Relaxed point defects in ReW4Si10 (I4/m)

Each is one defect in a periodic cell, named by the atoms that it adds and removes. Nearby atoms may have rearranged, and its site needn't be the most stable one. Unless it was free, the lattice is the bulk crystal's, which may come from another functional.

One interstitial H atom (HRe4Si40W16), relaxed in r2SCAN with the lattice free:
61
Lattice="7.1754 7.1783 0 7.1731 -7.1761 0 -7.1742 -0.0011 -7.801" pbc="T T T"
W 1.451 -4.32 -7.793
W -1.45 -2.856 -7.793
W -4.311 -1.442 -7.798
W 2.864 -1.439 -7.798
Re -7.17 -0.001 -7.799
Re -0.001 0.001 -7.799
W -2.861 1.442 -7.798
W 4.313 1.441 -7.798
W 1.441 2.86 -7.797
W -1.437 4.319 -7.797
Si -0.723 -5.032 -6.489
Si 3.593 -3.586 -6.501
Si 0.725 -2.144 -6.489
Si -2.156 -0.714 -6.503
Si 5.025 -0.717 -6.502
Si -5.016 0.714 -6.503
Si 2.152 0.72 -6.502
Si -0.72 2.161 -6.502
Si 3.584 3.588 -6.501
Si 0.724 5.017 -6.502
Si 1.435 -4.31 -5.189
Si -1.434 -2.866 -5.189
Si 5.745 -2.868 -5.191
Si 2.872 -1.433 -5.19
Si 0 0.005 -5.194
Si 7.177 -0.002 -5.194
Si -2.866 1.434 -5.192
Si 4.305 1.435 -5.19
Si 1.432 2.87 -5.191
Si 2.87 5.745 -5.192
Re 3.588 -3.587 -3.897
W 0.729 -2.15 -3.9
W 7.903 -2.142 -3.89
W -2.144 -0.725 -3.899
W 5.027 -0.722 -3.899
W 2.15 0.724 -3.899
W 9.321 0.727 -3.899
W -0.726 2.144 -3.89
W 6.448 2.152 -3.9
Re 3.589 3.589 -3.897
Si 4.282 -5.744 -2.617
Si 5.719 -2.86 -2.62
Si 2.87 -1.433 -2.605
Si 10.068 -1.429 -2.617
Si 0.015 -0.024 -2.617
Si 7.162 0.026 -2.617
Si 4.307 1.436 -2.605
Si 1.458 2.862 -2.62
Si 8.607 2.873 -2.605
Si 5.746 4.307 -2.605
Si 6.399 -5.151 -1.328
Si 3.581 -3.588 -1.292
Si 7.951 -2.023 -1.328
Si 5.016 -0.712 -1.292
Si 12.194 -0.724 -1.292
Si 2.161 0.714 -1.292
Si 9.331 0.728 -1.292
Si 6.455 2.161 -1.288
Si 3.596 3.59 -1.292
Si 7.897 5.02 -1.288
H 7.175 -3.587 -0.886
